Relaxed structures: P4/nmm LaOF(100) on P63/mmc MoSe2(0001)

4 cells of LaOF(100) on 10 of MoSe2(0001), with [001] along [1-100]; the film is strained by +1.9% and −1.1% in the plane and −0.4% along its normal. The learned potential PET-MAD placed the film on the substrate, for up to three pairs of terminations. DFT then relaxed up to 6 Å on each side of the interface, with the rest of the substrate held and the rest of the film rigid, and the same atoms of each slab alone.

The interface (36 F, 36 La, 40 Mo, 36 O and 80 Se atoms), relaxed in r2SCAN+rVV10:
228
Lattice="0 5.733 0 -16.5498 0 0 0 0 56" pbc="T T F"
Se -14.89 0.955 6.877
Se -11.58 0.955 6.877
Se -8.27 0.955 6.877
Se -4.96 0.955 6.877
Se -1.65 0.955 6.877
Se -16.545 3.822 6.877
Se -13.235 3.822 6.877
Se -9.925 3.822 6.877
Se -6.615 3.822 6.877
Se -3.305 3.822 6.877
Mo -16.547 1.91 8.532
Mo -13.237 1.91 8.532
Mo -9.927 1.91 8.532
Mo -6.617 1.91 8.532
Mo -3.307 1.91 8.532
Mo -14.892 4.777 8.532
Mo -11.582 4.777 8.532
Mo -8.272 4.777 8.532
Mo -4.962 4.777 8.532
Mo -1.652 4.777 8.532
Se -14.892 0.954 10.181
Se -11.582 0.954 10.181
Se -8.273 0.954 10.181
Se -4.963 0.954 10.181
Se -1.653 0.954 10.181
Se -16.547 3.821 10.181
Se -13.237 3.821 10.181
Se -9.928 3.821 10.181
Se -6.617 3.821 10.181
Se -3.308 3.821 10.181
Se -13.24 1.911 13.466
Se -9.93 1.911 13.466
Se -6.62 1.911 13.466
Se -3.31 1.911 13.466
Se 0 1.911 13.466
Se -14.895 4.777 13.466
Se -11.585 4.777 13.466
Se -8.275 4.777 13.466
Se -4.965 4.777 13.466
Se -1.655 4.777 13.466
Mo -14.895 0.956 15.125
Mo -11.585 0.956 15.125
Mo -8.275 0.956 15.125
Mo -4.965 0.956 15.125
Mo -1.655 0.956 15.125
Mo -13.24 3.822 15.125
Mo -9.93 3.822 15.125
Mo -6.62 3.822 15.125
Mo -3.31 3.822 15.125
Mo 0 3.822 15.125
Se -13.24 1.911 16.784
Se -9.93 1.911 16.784
Se -6.62 1.911 16.784
Se -3.31 1.911 16.784
Se 0 1.911 16.784
Se -14.895 4.777 16.784
Se -11.585 4.777 16.784
Se -8.275 4.777 16.784
Se -4.965 4.777 16.784
Se -1.655 4.777 16.784
Se -14.895 0.956 20.028
Se -11.585 0.956 20.028
Se -8.275 0.956 20.028
Se -4.965 0.956 20.028
Se -1.655 0.956 20.028
Se -13.24 3.822 20.028
Se -9.93 3.822 20.028
Se -6.62 3.822 20.028
Se -3.31 3.822 20.028
Se 0 3.822 20.028
Mo -13.24 1.911 21.688
Mo -9.93 1.911 21.688
Mo -6.62 1.911 21.688
Mo -3.31 1.911 21.688
Mo 0 1.911 21.688
Mo -14.895 4.777 21.688
Mo -11.585 4.777 21.688
Mo -8.275 4.777 21.688
Mo -4.965 4.777 21.688
Mo -1.655 4.777 21.688
Se -14.895 0.956 23.347
Se -11.585 0.956 23.347
Se -8.275 0.956 23.347
Se -4.965 0.956 23.347
Se -1.655 0.956 23.347
Se -13.24 3.822 23.347
Se -9.93 3.822 23.347
Se -6.62 3.822 23.347
Se -3.31 3.822 23.347
Se 0 3.822 23.347
Se -16.545 1.91 26.622
Se -13.254 1.908 26.614
Se -9.946 1.901 26.579
Se -6.614 1.898 26.565
Se -3.291 1.903 26.595
Se -14.899 4.775 26.623
Se -11.601 4.772 26.591
Se -8.281 4.766 26.552
Se -4.951 4.767 26.564
Se -1.643 4.773 26.609
Mo -8.276 0.93 28.214
Mo -4.961 0.932 28.226
Mo -9.926 3.827 28.228
Mo -6.621 3.828 28.21
Mo -3.315 3.824 28.247
Mo -14.897 0.947 28.28
Mo -11.59 0.939 28.252
Mo -1.651 0.942 28.268
Mo -13.237 3.824 28.272
Mo -0.002 3.824 28.283
Se -6.627 1.907 29.841
Se -13.225 1.909 29.915
Se -9.908 1.907 29.862
Se -3.333 1.907 29.885
Se -0.007 1.91 29.929
Se -11.565 4.768 29.924
Se -8.267 4.771 29.892
Se -4.981 4.769 29.902
Se -1.672 4.767 29.939
Se -14.89 4.767 29.951
O -12.659 0.249 32.96
O -0.242 0.242 32.955
O -8.52 0.268 32.976
O -4.378 0.262 32.971
F -12.644 2.962 33.024
F -8.513 2.975 33.011
F -4.392 2.971 33.013
F -0.25 2.956 33.032
La -14.727 1.363 33.055
La -10.594 1.381 33.09
La -6.447 1.39 33.105
La -2.305 1.372 33.073
O -14.726 0.105 34.931
O -10.593 0.098 34.948
O -2.306 0.101 34.94
La -12.661 4.604 34.871
La -8.521 4.608 34.875
La -4.376 4.607 34.873
La -0.241 4.602 34.871
O -6.448 0.095 34.955
F -14.723 2.963 34.951
F -10.584 2.969 34.973
F -6.45 2.973 34.983
F -2.316 2.966 34.962
O -12.66 0.114 36.97
O -8.52 0.116 36.972
O -4.377 0.115 36.971
O -0.241 0.113 36.969
La -14.725 1.338 36.998
La -10.589 1.337 37.004
La -6.449 1.337 37.008
La -2.31 1.337 37.001
F -12.659 2.964 36.966
F -8.52 2.964 36.971
F -4.378 2.964 36.97
F -0.242 2.964 36.965
O -14.724 0.077 38.993
O -10.587 0.077 38.993
O -6.449 0.077 38.993
O -2.312 0.077 38.993
F -14.725 2.962 38.993
F -10.587 2.962 38.993
F -6.45 2.962 38.993
F -2.312 2.962 38.993
La -12.656 4.582 38.993
La -8.518 4.582 38.993
La -4.381 4.582 38.993
La -0.243 4.582 38.993
O -12.655 0.099 41.015
O -8.518 0.099 41.015
O -4.381 0.099 41.015
O -0.243 0.099 41.015
La -14.724 1.328 41.014
La -10.587 1.328 41.014
La -6.45 1.328 41.014
La -2.312 1.328 41.014
F -12.656 2.948 41.014
F -8.519 2.948 41.014
F -4.381 2.948 41.014
F -0.244 2.948 41.014
O -14.724 0.077 43.036
O -10.587 0.077 43.036
O -6.449 0.077 43.036
O -2.312 0.077 43.036
F -14.725 2.962 43.036
F -10.587 2.962 43.036
F -6.45 2.962 43.036
F -2.312 2.962 43.036
La -12.656 4.582 43.036
La -8.518 4.582 43.036
La -4.381 4.582 43.036
La -0.243 4.582 43.036
La -14.726 1.323 45.027
La -10.589 1.323 45.027
La -6.451 1.323 45.027
La -2.314 1.323 45.027
O -12.656 0.098 45.064
O -8.518 0.098 45.064
O -4.381 0.098 45.064
O -0.243 0.098 45.064
F -12.656 2.955 45.061
F -8.518 2.955 45.061
F -4.381 2.955 45.061
F -0.243 2.955 45.061
O -14.726 0.125 47.106
O -10.588 0.125 47.106
O -6.451 0.125 47.106
O -2.313 0.125 47.106
F -14.724 2.97 47.086
F -10.586 2.97 47.086
F -6.449 2.97 47.086
F -2.312 2.97 47.086
La -12.656 4.61 47.171
La -8.519 4.61 47.171
La -4.382 4.61 47.171
La -0.244 4.61 47.171
La -14.725 1.365 49
La -10.588 1.365 49
La -6.45 1.365 49
La -2.313 1.365 49
F -12.649 2.952 49.017
F -8.511 2.952 49.017
F -4.374 2.952 49.017
F -0.236 2.952 49.017
O -12.652 0.228 49.077
O -8.515 0.228 49.077
O -4.377 0.228 49.077
O -0.24 0.228 49.077

The strained slab of P4/nmm LaOF(100) alone (36 F, 36 La and 36 O atoms), relaxed in r2SCAN+rVV10:
108
Lattice="0 5.733 0 -16.5498 0 0 0 0 30.24" pbc="T T F"
O -12.659 0.287 7.082
O -8.522 0.287 7.082
O -4.384 0.286 7.081
O -0.247 0.288 7.082
F -12.659 2.984 7.124
F -8.521 2.984 7.124
F -4.385 2.984 7.124
F -0.246 2.985 7.124
La -14.728 1.398 7.183
La -10.591 1.398 7.183
La -6.453 1.398 7.183
La -2.316 1.397 7.183
O -14.728 0.139 9.046
O -10.59 0.138 9.046
O -6.453 0.139 9.046
O -2.316 0.138 9.046
La -12.659 4.636 8.972
La -8.522 4.636 8.972
La -4.384 4.636 8.972
La -0.247 4.636 8.972
F -14.728 2.997 9.067
F -10.59 2.997 9.066
F -6.453 2.997 9.067
F -2.315 2.997 9.066
O -12.659 0.143 11.076
O -8.522 0.143 11.076
O -4.384 0.143 11.076
O -0.247 0.143 11.076
La -14.728 1.369 11.107
La -10.591 1.369 11.107
La -6.453 1.369 11.107
La -2.316 1.369 11.107
F -12.659 2.993 11.076
F -8.522 2.993 11.076
F -4.384 2.993 11.076
F -0.247 2.993 11.076
O -14.728 0.11 13.099
O -10.591 0.11 13.099
O -6.453 0.11 13.099
O -2.316 0.11 13.099
F -14.728 2.994 13.099
F -10.591 2.994 13.099
F -6.453 2.994 13.099
F -2.316 2.994 13.099
La -12.659 4.614 13.099
La -8.522 4.614 13.099
La -4.385 4.614 13.099
La -0.247 4.614 13.099
O -12.659 0.132 15.121
O -8.522 0.132 15.121
O -4.384 0.132 15.121
O -0.247 0.132 15.121
La -14.728 1.36 15.12
La -10.591 1.36 15.12
La -6.453 1.36 15.12
La -2.316 1.36 15.12
F -12.66 2.98 15.12
F -8.522 2.98 15.12
F -4.385 2.98 15.12
F -0.247 2.98 15.12
O -14.728 0.11 17.142
O -10.591 0.11 17.142
O -6.453 0.11 17.142
O -2.316 0.11 17.142
F -14.728 2.994 17.142
F -10.591 2.994 17.142
F -6.453 2.994 17.142
F -2.316 2.994 17.142
La -12.659 4.614 17.142
La -8.522 4.614 17.142
La -4.385 4.614 17.142
La -0.247 4.614 17.142
La -14.73 1.356 19.133
La -10.592 1.356 19.133
La -6.455 1.356 19.133
La -2.317 1.356 19.133
O -12.659 0.131 19.17
O -8.522 0.131 19.17
O -4.385 0.131 19.17
O -0.247 0.131 19.17
F -12.659 2.987 19.167
F -8.522 2.987 19.167
F -4.384 2.987 19.167
F -0.247 2.987 19.167
O -14.729 0.158 21.212
O -10.592 0.158 21.212
O -6.455 0.158 21.212
O -2.317 0.158 21.212
F -14.728 3.003 21.192
F -10.59 3.003 21.192
F -6.453 3.003 21.192
F -2.315 3.003 21.192
La -12.66 4.642 21.277
La -8.523 4.642 21.277
La -4.385 4.642 21.277
La -0.248 4.642 21.277
La -14.729 1.397 23.106
La -10.591 1.397 23.106
La -6.454 1.397 23.106
La -2.317 1.397 23.106
F -12.652 2.985 23.123
F -8.515 2.985 23.123
F -4.378 2.985 23.123
F -0.24 2.985 23.123
O -12.656 0.26 23.183
O -8.518 0.26 23.183
O -4.381 0.26 23.183
O -0.243 0.26 23.183
